Relaxed structures from a DFT study of Cr on Ga's site at the Ga core of the 90° Shockley partial in GaAs (F-43m)

They can include metastable forms and reference structures, such as a clean host or a free molecule. Learned potentials proposed many of the starting structures, and made any amorphous part.

The defect in the dipole's cell (As288CrGa287, net moment 3 μB), relaxed in r2SCAN:
576
Lattice="19.6274 -19.6999 0.0151 21.968 19.6999 -0.0305 0 0 16.0337" pbc="T T T"
As 20.432 -16.825 0.011
Ga 22.726 -16 0.012
As 15.679 -13.524 0.013
As 22.624 -13.543 0.008
Ga 18.003 -12.705 0.012
As 10.979 -10.241 0.028
As 17.968 -10.245 0.009
Ga 13.306 -9.386 0.013
Ga 20.29 -9.434 0.006
As 20.324 -6.975 0.005
As 27.2 -6.997 -0.001
As 13.339 -6.904 0.002
Ga 22.642 -6.155 0.001
Ga 29.502 -6.205 0.018
Ga 8.594 -6.11 0.027
Ga 15.699 -6.126 0.006
As 8.502 -3.655 0.035
As 22.766 -3.694 -0.002
As 29.56 -3.747 0.012
Ga 3.796 -2.87 0.014
Ga 18.199 -2.864 -0.002
Ga 1.103 0.415 0.022
As 35.446 2.831 0.005
As 21.151 2.873 -0.008
Ga 23.48 3.709 -0.009
Ga 37.757 3.717 -0.011
Ga 16.65 3.754 -0.005
As 30.604 6.11 0.032
As 16.713 6.188 0.002
As 23.585 6.163 -0.003
Ga 19.006 6.992 -0.004
Ga 25.914 6.978 0.002
Ga 32.94 6.968 0.003
As 12.131 9.408 -0.015
As 19.02 9.438 0.001
As 25.946 9.438 0
Ga 14.426 10.203 0.024
Ga 21.316 10.264 -0.007
Ga 28.272 10.264 0.014
As 21.272 12.719 -0.01
As 28.244 12.727 -0.001
Ga 16.682 13.464 -0.01
Ga 23.574 13.542 -0.012
As 23.46 15.997 -0.023
Ga 18.843 16.8 -0.02
As 3.444 -0.418 0.078
Ga 7.913 0.389 0.06
Ga 30.589 3.624 0.086
As 14.399 12.642 0.067
Ga 31.868 -3.017 0.215
Ga 13.93 0.618 0.256
As 32.427 -0.627 0.724
Ga 11.684 0.611 1.288
As 34.72 -0.615 1.743
As 12.25 -3.474 1.925
As 28.793 -0.476 1.948
Ga 24.334 0.426 1.93
As 10.979 2.92 1.895
Ga 8.705 6.998 1.945
As 16.981 -16.812 2.013
Ga 19.288 -15.984 2.016
As 19.17 -13.531 2.013
As 26.048 -13.518 1.99
Ga 14.471 -12.734 2.018
Ga 21.478 -12.716 2.01
As 14.464 -10.251 2.013
As 21.439 -10.261 2.007
As 28.306 -10.269 1.988
Ga 30.613 -9.514 2
Ga 9.816 -9.375 2.035
Ga 16.801 -9.426 2.016
Ga 23.742 -9.437 2.006
As 30.602 -7.086 2.007
As 16.839 -6.958 2.02
As 23.768 -6.985 2.004
As 9.818 -6.883 2.033
Ga 26.073 -6.179 2
Ga 19.177 -6.15 2.011
Ga 12.16 -5.984 1.982
As 4.994 -3.681 2.026
As 19.311 -3.69 2.014
As 26.167 -3.721 1.997
Ga 35.101 -3.035 2.008
Ga 21.647 -2.858 1.999
Ga 28.469 -2.934 2.013
Ga 14.698 -2.787 1.978
As 15.253 -0.382 2.049
As 21.981 -0.41 1.981
Ga 17.536 0.422 2.022
Ga 39.27 0.434 1.972
As 4.241 2.865 2.001
As 17.732 2.878 1.999
As 24.643 2.872 1.986
Ga 34.156 3.58 2.01
Ga 6.499 3.74 1.965
Ga 20.032 3.703 2
Ga 27.013 3.671 1.997
Ga 13.218 3.823 1.96
As 27.09 6.14 2.001
As 34.101 6.081 1.998
As 13.271 6.24 1.996
As 20.132 6.157 2.001
Ga 29.438 6.949 2.042
Ga 15.576 6.985 2.006
Ga 22.437 6.987 2.001
As 15.579 9.42 2.024
As 22.467 9.444 2.001
As 29.462 9.435 2.018
Ga 17.868 10.24 2.007
Ga 24.78 10.267 2.002
As 17.826 12.688 2.006
As 24.746 12.726 1.996
Ga 20.11 13.524 1.996
Ga 27.062 13.559 2.003
As 19.996 15.977 1.984
Ga 22.275 16.816 1.981
As 21.954 19.274 1.986
Ga 32.886 -6.305 2.114
Ga 7.315 -2.825 2.085
Ga 4.648 0.415 2.067
As 31.71 2.774 2.139
As 32.851 -3.873 2.239
As 7.028 -0.362 2.199
Ga 31.035 0.399 2.454
As 11.905 -0.385 3.61
Cr 11.03 -2.646 3.915
As 38.072 -0.428 3.915
Ga 27.649 0.406 3.903
Ga 35.69 0.418 3.881
Ga 9.867 3.783 3.925
As 9.85 6.217 3.942
As 20.439 -16.824 4.019
Ga 22.733 -15.999 4.021
As 15.675 -13.536 4.017
As 22.619 -13.548 4.014
Ga 18 -12.714 4.015
Ga 24.911 -12.728 4.007
As 10.979 -10.255 4.03
As 17.97 -10.255 4.014
As 24.865 -10.281 4.007
Ga 27.16 -9.486 3.997
Ga 13.301 -9.375 4.008
Ga 20.291 -9.44 4.011
As 27.157 -7.051 4.004
As 20.327 -6.983 4.01
As 13.32 -6.885 3.99
Ga 29.465 -6.338 4.011
Ga 22.64 -6.156 4.006
Ga 15.679 -6.097 4.021
Ga 8.613 -6.035 4.038
As 29.459 -3.921 4.001
As 36.231 -3.768 4.032
As 22.762 -3.7 4.001
As 15.786 -3.631 4.027
Ga 3.768 -2.884 4.023
Ga 25.076 -2.878 3.997
Ga 18.167 -2.845 4.016
As 3.44 -0.427 4.02
As 25.352 -0.424 3.972
Ga 1.125 0.42 3.996
Ga 20.884 0.42 4.021
Ga 14.137 0.466 4.033
As 28.152 2.829 4.025
As 14.317 2.916 3.951
As 21.161 2.871 4.001
As 35.416 2.861 3.997
As 7.586 2.973 3.99
Ga 16.611 3.705 3.999
Ga 23.49 3.7 3.995
Ga 37.754 3.705 3.979
As 16.691 6.153 4.01
As 23.593 6.159 4
Ga 12.136 7.011 4
Ga 18.989 6.969 4.005
Ga 25.921 6.979 4.002
Ga 32.94 6.952 4.011
As 12.126 9.439 4.008
As 19.01 9.418 4.007
As 25.955 9.444 4.003
Ga 14.435 10.191 4.037
Ga 21.306 10.252 4.006
Ga 28.281 10.281 4.013
As 21.264 12.706 4.001
As 28.265 12.752 4.005
Ga 16.683 13.481 4.019
Ga 23.564 13.53 3.999
As 23.44 15.984 3.989
Ga 18.845 16.819 3.982
As 8.617 -3.562 4.061
As 18.539 -0.403 4.073
Ga 30.572 3.615 4.133
As 30.597 6.101 4.075
As 14.418 12.62 4.078
Ga 31.667 -3.045 4.243
Ga 8.09 0.577 4.273
As 31.155 -0.64 4.771
Ga 10.347 0.526 5.291
As 28.853 -0.624 5.762
As 12.209 -3.527 5.938
As 34.776 -0.479 5.928
Ga 39.247 0.422 5.93
As 10.959 2.877 5.888
As 16.958 -16.821 6.018
Ga 19.273 -15.995 6.021
As 19.16 -13.539 6.023
As 26.046 -13.515 6.022
Ga 14.508 -12.694 6.021
Ga 21.47 -12.725 6.02
As 21.431 -10.269 6.018
As 28.308 -10.269 6
As 14.483 -10.225 6.007
Ga 30.607 -9.489 6.028
Ga 9.814 -9.388 6.035
Ga 16.815 -9.417 6.016
Ga 23.733 -9.448 6.009
As 30.6 -7.058 6.038
As 16.852 -6.958 6.009
As 23.754 -6.998 6.012
As 9.815 -6.901 6.029
Ga 19.187 -6.15 6.013
Ga 26.059 -6.208 6.01
Ga 12.157 -6.021 5.997
As 26.127 -3.761 6.01
As 4.955 -3.714 6.031
As 19.32 -3.695 6.007
Ga 28.425 -3.029 5.985
Ga 21.656 -2.865 6.009
Ga 35.075 -2.943 6.019
Ga 7.255 -2.849 6.017
Ga 14.624 -2.771 6.041
As 21.996 -0.418 6.017
Ga 24.312 0.437 5.997
As 4.236 2.871 6.012
As 17.707 2.868 6.01
As 24.625 2.882 6.008
Ga 6.504 3.743 6.014
Ga 13.238 3.71 5.97
Ga 20.022 3.688 6.004
Ga 26.98 3.698 6.002
Ga 34.235 3.695 6.039
As 20.124 6.147 6.009
As 13.256 6.159 5.989
As 27.078 6.158 6.015
As 34.155 6.158 6.013
Ga 8.711 6.99 5.961
Ga 15.555 6.956 6.017
Ga 22.434 6.973 6.005
As 15.571 9.398 6.038
As 22.462 9.43 6.008
As 29.453 9.448 6.025
Ga 17.864 10.219 6.012
Ga 24.775 10.25 6.008
As 17.833 12.666 6.011
As 24.734 12.708 6.004
Ga 20.11 13.528 6.004
Ga 27.047 13.534 6.005
As 19.997 15.987 5.992
Ga 22.278 16.825 5.993
As 21.971 19.286 5.966
Ga 32.895 -6.294 6.092
As 6.758 -0.419 6.08
Ga 4.48 0.408 6.052
Ga 17.341 0.423 6.07
Ga 29.421 6.974 6.052
As 32.864 -3.859 6.173
As 14.95 -0.322 6.189
As 31.91 2.826 6.152
Ga 32.55 0.444 6.46
As 10.203 -0.397 7.63
Ga 10.808 -2.786 7.889
As 25.512 -0.424 7.938
Ga 27.903 0.417 7.898
Ga 35.928 0.394 7.884
Ga 9.883 3.74 7.91
As 20.431 -16.825 8.028
Ga 22.725 -16 8.026
As 15.679 -13.525 8.029
As 22.624 -13.543 8.023
Ga 18.002 -12.706 8.029
Ga 24.908 -12.688 8.014
As 10.979 -10.247 8.041
As 17.968 -10.246 8.025
As 24.878 -10.243 8.015
Ga 13.309 -9.4 8.012
Ga 20.289 -9.434 8.022
Ga 27.182 -9.446 8.003
As 20.323 -6.975 8.022
As 27.2 -6.997 8.015
As 13.343 -6.924 7.983
Ga 22.641 -6.155 8.019
Ga 29.502 -6.205 8.035
Ga 8.589 -6.118 8.037
Ga 15.697 -6.129 8.013
As 36.222 -3.795 8.006
As 8.491 -3.664 8.031
As 15.825 -3.673 8
As 22.766 -3.695 8.017
As 29.56 -3.747 8.028
Ga 3.788 -2.87 8.044
Ga 18.189 -2.866 8.012
Ga 25.085 -2.866 8.009
As 18.544 -0.423 8.016
As 38.223 -0.434 7.968
Ga 1.106 0.416 8.038
Ga 20.863 0.422 7.999
As 35.445 2.83 8.022
As 7.633 2.866 7.994
As 21.148 2.871 8.012
As 28.189 2.856 7.983
As 14.367 3.002 8.006
Ga 23.477 3.707 8.01
Ga 37.757 3.717 8.006
Ga 16.648 3.751 8.014
As 30.603 6.107 8.05
As 9.845 6.181 7.952
As 16.712 6.186 8.021
As 23.583 6.161 8.015
Ga 12.137 6.974 7.99
Ga 19.005 6.99 8.014
Ga 25.912 6.975 8.02
Ga 32.939 6.964 8.019
As 12.13 9.405 8.002
As 19.019 9.437 8.02
As 25.944 9.435 8.017
Ga 14.425 10.201 8.042
Ga 21.315 10.263 8.012
Ga 28.269 10.26 8.03
As 21.271 12.718 8.01
As 28.239 12.722 8.015
Ga 16.682 13.463 8.008
Ga 23.573 13.541 8.01
As 23.455 15.996 8.003
Ga 18.843 16.8 7.999
As 3.448 -0.417 8.092
Ga 7.91 0.385 8.062
Ga 30.589 3.622 8.103
As 14.399 12.641 8.085
Ga 31.869 -3.017 8.232
Ga 13.9 0.619 8.275
As 32.428 -0.627 8.74
Ga 11.654 0.6 9.309
As 34.72 -0.614 9.76
As 12.237 -3.566 9.862
Ga 24.333 0.425 9.948
As 10.976 2.921 9.907
As 16.981 -16.81 10.031
Ga 19.288 -15.983 10.033
As 19.17 -13.53 10.03
As 26.047 -13.515 10.002
Ga 14.471 -12.733 10.034
Ga 21.477 -12.716 10.026
As 21.439 -10.261 10.024
As 28.306 -10.271 10.001
As 14.462 -10.249 10.026
Ga 30.612 -9.514 10.016
Ga 16.799 -9.426 10.031
Ga 23.742 -9.439 10.022
As 30.602 -7.085 10.024
As 16.835 -6.957 10.033
As 23.768 -6.986 10.021
As 9.825 -6.894 10.037
Ga 19.175 -6.151 10.027
Ga 26.073 -6.18 10.017
Ga 12.175 -6.045 9.963
As 5.019 -3.671 10.047
As 19.305 -3.691 10.029
As 26.167 -3.722 10.014
Ga 35.101 -3.034 10.025
Ga 21.644 -2.859 10.016
Ga 28.47 -2.935 10.029
Ga 14.682 -2.807 9.989
As 28.794 -0.477 9.965
As 21.98 -0.411 9.999
Ga 17.506 0.411 10.044
Ga 39.27 0.436 9.99
As 4.24 2.867 10.015
As 17.722 2.869 10.018
As 24.642 2.872 10.004
Ga 34.157 3.58 10.027
Ga 6.497 3.744 9.974
Ga 20.024 3.698 10.019
Ga 27.013 3.671 10.015
Ga 13.215 3.817 9.982
As 27.09 6.14 10.018
As 34.102 6.08 10.014
As 13.27 6.236 10.016
As 20.129 6.153 10.019
Ga 8.707 6.995 9.954
Ga 15.574 6.982 10.025
Ga 22.436 6.987 10.019
As 15.578 9.418 10.042
As 22.469 9.445 10.019
As 29.462 9.434 10.034
Ga 17.867 10.239 10.025
Ga 24.784 10.271 10.02
As 17.825 12.687 10.025
As 24.755 12.732 10.015
Ga 20.109 13.523 10.016
Ga 27.074 13.569 10.022
As 19.995 15.977 10.005
Ga 22.273 16.817 10.004
As 21.956 19.275 10.003
Ga 9.815 -9.384 10.05
Ga 32.886 -6.305 10.131
Ga 7.344 -2.796 10.082
As 15.216 -0.398 10.07
Ga 4.649 0.418 10.081
Ga 29.437 6.947 10.059
As 7.034 -0.343 10.213
As 31.711 2.774 10.156
As 32.85 -3.873 10.256
Ga 31.036 0.398 10.471
As 11.761 -0.363 11.645
Ga 11.187 -2.748 11.931
As 38.072 -0.427 11.932
Ga 27.65 0.405 11.919
Ga 35.691 0.419 11.898
Ga 9.861 3.794 11.935
As 20.441 -16.823 12.035
Ga 22.735 -15.998 12.037
As 15.673 -13.531 12.036
As 22.62 -13.547 12.031
Ga 17.999 -12.713 12.032
Ga 24.912 -12.729 12.022
As 10.98 -10.256 12.047
As 17.968 -10.253 12.031
As 24.866 -10.282 12.023
Ga 27.161 -9.489 12.011
Ga 13.302 -9.378 12.026
Ga 20.289 -9.44 12.028
As 27.158 -7.053 12.02
As 20.324 -6.983 12.026
As 13.32 -6.889 12.006
Ga 29.465 -6.338 12.027
Ga 22.639 -6.158 12.023
Ga 15.678 -6.104 12.038
Ga 8.672 -6 12.049
As 29.459 -3.922 12.017
As 36.229 -3.768 12.049
As 22.762 -3.701 12.017
As 15.777 -3.639 12.043
Ga 3.783 -2.879 12.04
Ga 25.076 -2.879 12.013
Ga 18.162 -2.848 12.031
As 3.444 -0.424 12.035
As 25.353 -0.425 11.988
Ga 1.127 0.421 12.013
Ga 20.881 0.421 12.036
As 28.153 2.829 12.041
As 14.29 2.87 11.969
As 21.161 2.872 12.018
As 35.416 2.863 12.015
As 7.577 2.991 12.005
Ga 16.584 3.683 12.015
Ga 23.491 3.703 12.011
Ga 37.753 3.709 11.998
As 16.682 6.138 12.026
As 9.848 6.226 11.955
As 23.598 6.165 12.017
Ga 12.136 7.013 12.017
Ga 18.981 6.961 12.021
Ga 25.928 6.989 12.019
Ga 32.941 6.952 12.028
As 12.126 9.441 12.024
As 19.009 9.413 12.023
As 25.969 9.459 12.019
Ga 21.305 10.25 12.022
Ga 28.3 10.304 12.029
As 21.266 12.706 12.018
As 28.303 12.787 12.02
Ga 16.682 13.481 12.036
Ga 23.568 13.533 12.016
As 23.451 15.987 12.007
Ga 18.842 16.82 11.999
As 8.696 -3.493 12.053
As 18.533 -0.406 12.086
Ga 14.059 0.397 12.056
As 30.598 6.101 12.092
Ga 14.435 10.192 12.053
As 14.417 12.621 12.095
Ga 30.572 3.615 12.15
Ga 31.667 -3.045 12.259
Ga 8.072 0.601 12.302
As 31.155 -0.64 12.788
Ga 10.313 0.596 13.34
As 28.853 -0.624 13.779
As 34.776 -0.478 13.945
Ga 39.247 0.424 13.946
As 10.945 2.919 13.917
As 16.959 -16.819 14.034
Ga 19.274 -15.994 14.038
As 19.161 -13.539 14.039
As 26.046 -13.512 14.041
Ga 14.506 -12.686 14.042
Ga 21.471 -12.725 14.037
As 21.431 -10.269 14.034
As 28.308 -10.269 14.018
As 14.478 -10.215 14.034
Ga 30.607 -9.487 14.045
Ga 16.814 -9.416 14.035
Ga 23.734 -9.45 14.026
As 16.849 -6.956 14.031
As 23.754 -6.999 14.029
Ga 19.185 -6.15 14.031
Ga 26.059 -6.21 14.026
Ga 12.171 -6.042 14.034
As 26.127 -3.763 14.026
As 4.997 -3.7 14.037
As 19.32 -3.695 14.022
As 12.227 -3.557 14.034
Ga 28.425 -3.029 14.002
Ga 21.656 -2.865 14.023
Ga 35.073 -2.943 14.036
Ga 7.307 -2.814 14.042
As 21.999 -0.418 14.029
Ga 24.314 0.438 14.012
As 4.236 2.873 14.031
As 17.703 2.866 14.024
As 24.627 2.883 14.023
Ga 6.502 3.748 14.036
Ga 13.234 3.712 13.98
Ga 20.019 3.688 14.019
Ga 26.981 3.7 14.018
As 20.125 6.147 14.024
As 13.257 6.161 14.004
As 27.08 6.161 14.031
As 34.155 6.16 14.032
Ga 8.71 6.992 13.978
Ga 15.554 6.957 14.031
Ga 22.436 6.976 14.021
As 22.467 9.434 14.024
As 29.456 9.453 14.042
Ga 17.865 10.22 14.027
Ga 24.782 10.258 14.023
As 17.833 12.666 14.027
As 24.747 12.716 14.018
Ga 20.11 13.529 14.019
Ga 27.064 13.546 14.018
As 19.997 15.987 14.006
Ga 22.279 16.826 14.007
As 21.971 19.286 13.982
Ga 9.816 -9.386 14.051
As 30.6 -7.057 14.055
As 9.825 -6.896 14.053
Ga 32.894 -6.293 14.109
Ga 14.644 -2.78 14.073
As 6.754 -0.404 14.111
Ga 4.472 0.409 14.074
Ga 17.339 0.421 14.082
Ga 34.236 3.697 14.057
Ga 29.422 6.977 14.067
As 15.571 9.399 14.054
As 32.863 -3.858 14.19
As 14.948 -0.331 14.201
As 31.91 2.827 14.169
Ga 32.55 0.444 14.477
As 10.21 -0.378 15.659
Ga 27.903 0.418 15.914
Ga 35.928 0.394 15.901
Ga 9.876 3.759 15.94
Ga 24.908 -12.688 16.034
As 24.878 -10.243 16.033
Ga 27.182 -9.446 16.022
As 36.222 -3.794 16.022
As 15.839 -3.672 16.029
Ga 25.086 -2.866 16.025
Ga 10.818 -2.761 15.956
As 18.554 -0.421 16.025
As 25.512 -0.424 15.953
As 38.223 -0.434 15.983
Ga 20.87 0.424 16.012
As 7.632 2.87 16.017
As 28.19 2.857 15.999
As 14.367 3.006 16.017
As 9.843 6.194 15.978
Ga 12.138 6.977 16.005
